Relaxed structures: Pnma SrIn2O4(100) on Fm-3m Li2O(111)

1 cell of SrIn2O4(100) on 4 of Li2O(111), with [010] along [10-1]; the film is strained by −1.4% and −2.9% in the plane and +2.0% along its normal. The learned potential PET-MAD placed the film on the substrate, for up to three pairs of terminations. DFT then relaxed up to 6 Å on each side of the interface, with the rest of the substrate held and the rest of the film rigid, and the same atoms of each slab alone.

The interface (16 In, 56 Li, 60 O and 8 Sr atoms), relaxed in r2SCAN+rVV10:
140
Lattice="3.2277 0 0 0 11.1812 0 0 0 50.4" pbc="T T F"
Li 0.002 1.861 6.554
Li 1.616 4.657 6.554
Li 0.002 7.452 6.554
Li 1.616 10.247 6.554
O 1.616 2.794 7.181
O 0.003 5.589 7.181
O 1.616 8.385 7.181
O 0.003 11.18 7.181
Li 1.618 0.932 7.839
Li 0.004 3.727 7.839
Li 1.618 6.522 7.839
Li 0.004 9.318 7.839
Li 1.614 2.793 9.151
Li 0 5.588 9.151
Li 1.614 8.383 9.151
Li 0 11.179 9.151
O 1.619 0.931 9.808
O 0.005 3.726 9.808
O 1.619 6.522 9.808
O 0.005 9.317 9.808
Li 0.001 1.862 10.455
Li 1.615 4.657 10.455
Li 0.001 7.452 10.455
Li 1.615 10.248 10.455
Li 1.614 0.932 11.76
Li 0 3.727 11.76
Li 1.614 6.522 11.76
Li 0 9.318 11.76
O 0 1.864 12.419
O 1.614 4.659 12.419
O 0 7.454 12.419
O 1.614 10.249 12.419
Li 0 0 13.078
Li 1.614 2.795 13.078
Li 0 5.591 13.078
Li 1.614 8.386 13.078
Li 0 1.864 14.396
Li 1.614 4.659 14.396
Li 0 7.454 14.396
Li 1.614 10.249 14.396
O 0 0 15.055
O 1.614 2.795 15.055
O 0 5.591 15.055
O 1.614 8.386 15.055
Li 1.614 0.932 15.713
Li 0 3.727 15.713
Li 1.614 6.522 15.713
Li 0 9.318 15.713
Li 0 0 17.031
Li 1.614 2.795 17.031
Li 0 5.591 17.031
Li 1.614 8.386 17.031
O 1.614 0.932 17.69
O 0 3.727 17.69
O 1.614 6.522 17.69
O 0 9.318 17.69
Li 0 1.864 18.349
Li 1.614 4.659 18.349
Li 0 7.454 18.349
Li 1.614 10.249 18.349
Li 1.622 0.933 19.628
Li 3.224 3.712 19.658
Li 1.612 6.545 19.682
Li 0.003 9.314 19.675
O 3.223 1.881 20.319
O 1.61 4.617 20.297
O 1.626 10.262 20.285
O 3.226 7.471 20.359
Li 0.023 0.066 20.91
Li 3.223 5.579 20.926
Li 1.605 2.712 20.966
Li 1.611 8.385 21.062
Li 1.607 4.651 22.214
Li 1.651 10.554 22.156
Li 3.223 7.305 22.431
Li 3.198 1.759 22.746
O 3.22 5.52 22.789
O 0.045 11.121 22.795
O 1.606 8.233 23.172
O 1.588 2.773 23.401
Li 3.204 9.361 23.373
Li 1.607 6.125 23.82
Li 3.225 4.147 23.879
Li 1.248 11.142 24.361
O 3.225 9.819 25.155
O 1.599 4.808 25.334
In 1.605 8.414 25.42
In 1.606 2.684 25.502
O 3.215 7.206 26.057
O 1.567 0.784 26.294
In 3.211 5.252 26.762
O 3.211 3.081 26.9
In 3.186 10.749 27.061
O 1.587 9.357 27.506
O 1.595 5.758 28.218
Sr 3.205 7.826 28.634
Sr 1.589 2.314 28.72
O 3.202 0.334 29.106
O 3.204 3.714 29.958
In 1.589 5.162 30.341
O 1.59 8.721 30.346
In 1.591 10.825 30.464
O 3.204 6.408 30.932
O 1.589 1.557 31.394
In 3.203 8.322 31.861
In 3.203 2.803 31.985
O 3.204 10.425 31.979
O 1.59 4.241 32.375
O 1.59 7.728 33.241
Sr 3.204 5.685 33.633
Sr 1.59 0.093 33.707
O 3.202 2.136 34.097
O 3.204 9.83 34.964
O 1.589 4.833 35.36
In 1.59 8.392 35.355
In 1.588 2.73 35.479
O 3.203 7.146 35.943
O 1.59 0.816 36.407
In 3.204 5.232 36.874
O 3.203 3.13 36.993
In 3.204 10.752 36.997
O 1.589 9.314 37.389
O 1.589 5.827 38.255
Sr 3.203 7.87 38.646
Sr 1.588 2.28 38.721
O 3.205 0.216 39.097
O 3.203 3.738 39.987
In 1.589 5.165 40.338
O 1.59 8.743 40.377
In 1.593 10.83 40.496
O 3.203 6.418 40.913
O 1.589 1.59 41.272
In 3.203 8.336 41.896
In 3.203 2.788 42.007
O 3.204 10.433 42.089
O 1.589 4.313 42.402
O 1.589 7.568 43.184
Sr 3.204 5.741 43.455
Sr 1.592 0.396 43.702
O 3.205 1.979 43.906

The strained slab of Pnma SrIn2O4(100) alone (16 In, 32 O and 8 Sr atoms), relaxed in r2SCAN+rVV10:
56
Lattice="3.2277 0 0 0 11.1812 0 0 0 32" pbc="T T F"
O 3.212 9.761 6.551
O 1.599 4.688 6.87
In 1.599 8.495 6.987
In 1.599 2.75 7.312
O 3.212 7.241 7.574
O 1.599 0.878 7.978
In 3.213 5.299 8.26
In 3.212 10.76 8.489
O 3.213 3.146 8.656
O 1.599 9.396 9.01
O 1.599 5.811 9.75
Sr 3.212 7.852 10.186
Sr 1.598 2.274 10.391
O 3.213 0.281 10.648
O 3.212 3.723 11.552
In 1.598 5.162 11.9
O 1.598 8.72 11.904
In 1.599 10.825 12.023
O 3.212 6.408 12.491
O 1.598 1.557 12.952
In 3.212 8.322 13.419
In 3.212 2.803 13.544
O 3.213 10.425 13.537
O 1.599 4.241 13.934
O 1.598 7.728 14.8
Sr 3.212 5.685 15.191
Sr 1.599 0.093 15.265
O 3.211 2.136 15.655
O 3.213 9.83 16.523
O 1.598 4.833 16.918
In 1.598 8.392 16.913
In 1.597 2.729 17.037
O 3.212 7.146 17.502
O 1.599 0.816 17.966
In 3.212 5.232 18.432
O 3.211 3.13 18.552
In 3.212 10.752 18.556
O 1.597 9.314 18.947
O 1.598 5.827 19.814
Sr 3.211 7.87 20.205
Sr 1.597 2.28 20.28
O 3.214 0.215 20.656
O 3.211 3.738 21.545
In 1.597 5.165 21.897
O 1.599 8.742 21.935
In 1.601 10.83 22.055
O 3.212 6.418 22.472
O 1.598 1.59 22.831
In 3.211 8.336 23.454
In 3.212 2.788 23.566
O 3.213 10.433 23.647
O 1.598 4.313 23.961
O 1.597 7.568 24.743
Sr 3.212 5.741 25.014
Sr 1.6 0.396 25.261
O 3.214 1.979 25.464

The interface (16 In, 56 Li, 60 O and 8 Sr atoms), relaxed in r2SCAN+rVV10:
140
Lattice="3.2277 0 0 0 11.1812 0 0 0 51.2" pbc="T T F"
Li 0.002 1.861 6.721
Li 1.616 4.657 6.721
Li 0.002 7.452 6.721
Li 1.616 10.247 6.721
O 1.616 2.794 7.348
O 0.003 5.589 7.348
O 1.616 8.385 7.348
O 0.003 11.18 7.348
Li 1.618 0.932 8.007
Li 0.004 3.727 8.007
Li 1.618 6.522 8.007
Li 0.004 9.318 8.007
Li 1.614 2.793 9.319
Li 0 5.588 9.319
Li 1.614 8.383 9.319
Li 0 11.179 9.319
O 1.619 0.931 9.976
O 0.005 3.726 9.976
O 1.619 6.522 9.976
O 0.005 9.317 9.976
Li 0.001 1.862 10.623
Li 1.615 4.657 10.623
Li 0.001 7.452 10.623
Li 1.615 10.248 10.623
Li 1.614 0.932 11.928
Li 0 3.727 11.928
Li 1.614 6.522 11.928
Li 0 9.318 11.928
O 0 1.864 12.587
O 1.614 4.659 12.587
O 0 7.454 12.587
O 1.614 10.249 12.587
Li 0 0 13.246
Li 1.614 2.795 13.246
Li 0 5.591 13.246
Li 1.614 8.386 13.246
Li 0 1.864 14.563
Li 1.614 4.659 14.563
Li 0 7.454 14.563
Li 1.614 10.249 14.563
O 0 0 15.222
O 1.614 2.795 15.222
O 0 5.591 15.222
O 1.614 8.386 15.222
Li 1.614 0.932 15.881
Li 0 3.727 15.881
Li 1.614 6.522 15.881
Li 0 9.318 15.881
Li 0 0 17.199
Li 1.614 2.795 17.199
Li 0 5.591 17.199
Li 1.614 8.386 17.199
O 1.614 0.932 17.858
O 0 3.727 17.858
O 1.614 6.522 17.858
O 0 9.318 17.858
Li 0 1.864 18.517
Li 1.614 4.659 18.517
Li 0 7.454 18.517
Li 1.614 10.249 18.517
Li 1.614 0.912 19.834
Li 1.614 6.53 19.758
Li 0 9.434 19.829
Li 0 3.624 19.896
O 0 1.837 20.523
O 1.614 4.676 20.509
O 0 7.424 20.461
O 1.614 10.287 20.481
Li 0 5.489 21.007
Li 1.614 8.497 21.02
Li 0 0.092 21.317
Li 1.614 2.507 21.395
Li 1.614 6.492 22.198
Li 0 7.705 22.408
Li 1.614 4.45 22.475
Li 1.614 10.233 22.553
O 0 5.656 22.907
O 1.614 8.315 22.892
Li 0 1.765 23.303
O 0 11.057 23.307
O 1.614 2.912 23.538
Li 0 9.224 23.923
Li 0 3.937 24.028
Li 1.614 0.235 24.574
Sr 1.614 6.469 24.881
O 0 8.233 25.46
O 0 4.708 25.835
In 1.614 3.344 26.439
O 1.614 10.99 26.412
In 1.614 8.91 26.705
O 0 2.199 27.029
O 1.614 6.92 27.544
In 0 0.246 27.814
In 0 5.726 28.13
O 0 9.322 28.172
O 1.614 4.283 28.418
O 1.614 0.844 29.293
Sr 0 2.802 29.733
Sr 1.614 8.466 29.849
O 3.227 6.403 30.205
O 0.001 9.894 31.055
In 1.615 0.151 31.445
O 1.614 3.709 31.451
In 1.613 5.813 31.57
O 0 1.397 32.035
O 1.615 7.727 32.498
In 0.001 3.311 32.965
O 3.227 5.413 33.084
In 0 8.972 33.088
O 1.614 10.41 33.48
O 1.614 2.716 34.346
Sr 0 0.673 34.737
Sr 1.613 6.262 34.812
O 0.001 8.306 35.203
O 0 4.818 36.07
In 1.614 3.38 36.461
O 1.615 11.003 36.465
In 1.616 8.899 36.584
O 0.001 2.135 37.052
O 1.614 6.985 37.513
In 0 0.22 37.98
In 0 5.74 38.105
O 0.001 9.299 38.098
O 1.615 4.302 38.495
O 1.614 0.842 39.34
Sr 0.001 2.915 39.775
Sr 1.614 8.342 39.8
O 0 6.378 40.207
O 0.001 9.909 41.082
In 1.615 0.164 41.369
O 1.616 3.599 41.496
In 1.616 5.758 41.732
O 0.002 1.267 42.132
O 1.614 7.806 42.336
In 0.001 8.888 43.008
In 0.002 3.334 43.06
O 0.002 5.39 43.053
O 1.617 10.148 43.833
O 1.617 2.44 44.271
Sr 0.006 0.718 44.55

The strained slab of Pnma SrIn2O4(100) alone (16 In, 32 O and 8 Sr atoms), relaxed in r2SCAN+rVV10:
56
Lattice="3.2277 0 0 0 11.1812 0 0 0 33.6" pbc="T T F"
Sr 1.614 6.287 7.022
O 0 8.018 7.298
O 0 4.548 7.745
In 1.614 8.895 8.525
O 1.614 10.957 8.514
In 1.614 3.29 8.583
O 0 2.194 9.229
O 1.614 6.835 9.426
In 0 0.154 9.842
O 0 9.174 10.08
In 0 5.747 10.208
O 1.614 4.308 10.493
O 1.614 0.776 11.357
Sr 3.227 2.741 11.78
Sr 1.614 8.5 11.813
O 3.227 6.434 12.231
O 0 9.883 13.082
In 1.614 0.14 13.473
O 1.613 3.698 13.478
In 1.612 5.802 13.597
O 3.227 1.386 14.062
O 1.614 7.716 14.525
In 0 3.3 14.992
O 3.227 5.402 15.112
In 0 8.961 15.116
O 1.613 10.399 15.507
O 1.613 2.705 16.373
Sr 3.227 0.662 16.765
Sr 1.612 6.251 16.84
O 0.001 8.296 17.23
O 3.227 4.807 18.097
In 1.613 3.369 18.488
O 1.614 10.992 18.493
In 1.615 8.888 18.611
O 0 2.124 19.079
O 1.613 6.974 19.541
In 3.227 0.209 20.008
In 3.227 5.729 20.132
O 0.001 9.288 20.126
O 1.614 4.291 20.522
O 1.614 0.831 21.367
Sr 0.001 2.904 21.802
Sr 1.613 8.331 21.828
O 0 6.368 22.235
O 0 9.898 23.109
In 1.615 0.153 23.397
O 1.616 3.588 23.524
In 1.616 5.747 23.759
O 0.001 1.256 24.159
O 1.613 7.795 24.363
In 0 8.877 25.035
In 0.002 3.323 25.087
O 0.002 5.38 25.08
O 1.616 10.137 25.86
O 1.616 2.429 26.298
Sr 0.005 0.707 26.577

The interface (16 In, 56 Li, 60 O and 8 Sr atoms), relaxed in r2SCAN+rVV10:
140
Lattice="3.2277 0 0 0 11.1812 0 0 0 51.2" pbc="T T F"
Li 0.002 1.861 6.844
Li 1.616 4.657 6.844
Li 0.002 7.452 6.844
Li 1.616 10.247 6.844
O 1.616 2.794 7.471
O 0.003 5.589 7.471
O 1.616 8.385 7.471
O 0.003 11.18 7.471
Li 1.618 0.932 8.13
Li 0.004 3.727 8.13
Li 1.618 6.522 8.13
Li 0.004 9.318 8.13
Li 1.614 2.793 9.441
Li 0 5.588 9.441
Li 1.614 8.383 9.441
Li 0 11.179 9.441
O 1.619 0.931 10.098
O 0.005 3.726 10.098
O 1.619 6.522 10.098
O 0.005 9.317 10.098
Li 0.001 1.862 10.745
Li 1.615 4.657 10.745
Li 0.001 7.452 10.745
Li 1.615 10.248 10.745
Li 1.614 0.932 12.05
Li 0 3.727 12.05
Li 1.614 6.522 12.05
Li 0 9.318 12.05
O 0 1.864 12.709
O 1.614 4.659 12.709
O 0 7.454 12.709
O 1.614 10.249 12.709
Li 0 0 13.368
Li 1.614 2.795 13.368
Li 0 5.591 13.368
Li 1.614 8.386 13.368
Li 0 1.864 14.686
Li 1.614 4.659 14.686
Li 0 7.454 14.686
Li 1.614 10.249 14.686
O 0 0 15.345
O 1.614 2.795 15.345
O 0 5.591 15.345
O 1.614 8.386 15.345
Li 1.614 0.932 16.003
Li 0 3.727 16.003
Li 1.614 6.522 16.003
Li 0 9.318 16.003
Li 0 0 17.321
Li 1.614 2.795 17.321
Li 0 5.591 17.321
Li 1.614 8.386 17.321
O 1.614 0.932 17.98
O 0 3.727 17.98
O 1.614 6.522 17.98
O 0 9.318 17.98
Li 0 1.864 18.639
Li 1.614 4.659 18.639
Li 0 7.454 18.639
Li 1.614 10.249 18.639
Li 1.613 0.96 19.947
Li 1.613 6.543 19.94
Li 3.227 9.312 19.95
Li 3.226 3.678 19.951
O 3.226 1.842 20.583
O 1.612 4.697 20.604
O 3.227 7.42 20.608
O 1.613 10.265 20.608
Li 3.225 5.538 21.125
Li 3.226 0.001 21.195
Li 1.611 2.825 21.297
Li 1.613 8.389 21.254
Li 3.224 1.724 22.683
Li 3.225 7.2 22.661
Li 1.612 10.62 22.709
Li 1.609 4.827 22.755
O 1.607 2.896 23.102
O 1.613 8.406 23.09
Li 3.227 9.254 23.074
O 3.225 11.093 23.337
Li 3.22 3.544 23.724
O 3.222 5.567 23.677
Li 1.611 7.236 24.455
Li 1.605 1.905 24.72
O 3.218 2.791 25.472
Sr 1.603 4.635 25.699
Sr 3.217 10.188 25.701
O 1.602 8.146 26.139
O 1.602 0.481 26.825
In 3.216 1.98 27.389
O 3.216 5.5 27.373
In 3.216 7.603 27.516
O 1.601 3.158 28.115
O 3.215 9.526 28.397
In 1.601 5.101 28.918
O 1.601 7.202 29.026
In 1.601 10.752 28.978
O 3.215 0.986 29.352
O 3.215 4.501 30.283
Sr 1.601 2.454 30.652
Sr 3.215 8.056 30.741
O 1.6 10.098 31.109
O 1.602 6.61 31.976
O 3.215 1.613 32.372
In 3.215 5.172 32.367
In 3.214 10.691 32.491
O 1.601 3.926 32.956
O 3.216 8.777 33.419
In 1.602 2.012 33.886
In 1.601 7.532 34.009
O 1.601 11.091 34.005
O 3.215 6.094 34.401
O 3.215 2.607 35.267
Sr 1.601 4.65 35.658
Sr 3.214 10.242 35.733
O 1.602 8.197 36.124
O 1.601 0.505 36.991
In 3.215 1.942 37.382
O 3.215 5.5 37.387
In 3.216 7.605 37.505
O 1.602 3.188 37.973
O 3.215 9.519 38.435
In 1.601 5.102 38.902
O 1.602 7.205 39.019
In 1.601 10.764 39.026
O 3.215 1.024 39.369
O 3.215 4.469 40.271
Sr 1.602 2.474 40.541
Sr 3.215 8.072 40.739
O 1.601 10.121 41.164
O 1.601 6.528 41.914
O 3.215 1.603 42.271
In 3.215 5.169 42.438
In 3.215 10.63 42.662
O 1.601 3.862 42.934
O 3.214 8.68 43.338
In 1.601 1.997 43.63
In 1.601 7.432 43.94
O 1.601 0.053 44.051
O 3.216 6.166 44.385

The strained slab of Pnma SrIn2O4(100) alone (16 In, 32 O and 8 Sr atoms), relaxed in r2SCAN+rVV10:
56
Lattice="3.2277 0 0 0 11.1812 0 0 0 32" pbc="T T F"
O 3.213 2.764 6.526
Sr 1.599 4.351 6.764
Sr 3.213 10.186 7.006
O 1.599 8.341 7.241
O 1.599 0.433 8.036
In 3.213 1.954 8.43
O 3.213 5.493 8.357
In 3.213 7.588 8.547
O 1.599 3.161 9.151
O 3.213 9.511 9.511
In 1.599 5.096 9.944
O 1.599 7.184 10.06
In 1.599 10.761 10.112
O 3.213 1.013 10.455
O 3.213 4.524 11.335
Sr 1.599 2.474 11.723
Sr 3.213 8.035 11.794
O 1.598 10.092 12.188
O 1.6 6.604 13.055
In 3.213 5.167 13.446
O 3.213 1.608 13.451
In 3.212 10.685 13.57
O 1.599 3.92 14.035
O 3.213 8.771 14.498
In 1.599 2.006 14.965
In 1.599 7.526 15.088
O 1.598 11.085 15.085
O 3.212 6.088 15.48
O 3.213 2.601 16.346
Sr 1.598 4.644 16.738
Sr 3.212 10.236 16.812
O 1.6 8.192 17.203
O 1.598 0.499 18.07
In 3.212 1.937 18.461
O 3.213 5.495 18.466
In 3.214 7.599 18.584
O 1.599 3.183 19.052
O 3.212 9.513 19.514
In 1.599 5.097 19.981
O 1.6 7.199 20.099
In 1.599 10.758 20.105
O 3.213 1.019 20.448
O 3.213 4.464 21.35
Sr 1.599 2.469 21.621
Sr 3.213 8.066 21.818
O 1.599 10.116 22.243
O 1.599 6.523 22.993
O 3.212 1.598 23.35
In 3.213 5.163 23.517
In 3.213 10.625 23.741
O 1.599 3.857 24.014
O 3.212 8.674 24.417
In 1.599 1.991 24.709
In 1.599 7.427 25.019
O 1.599 0.047 25.13
O 3.214 6.16 25.464
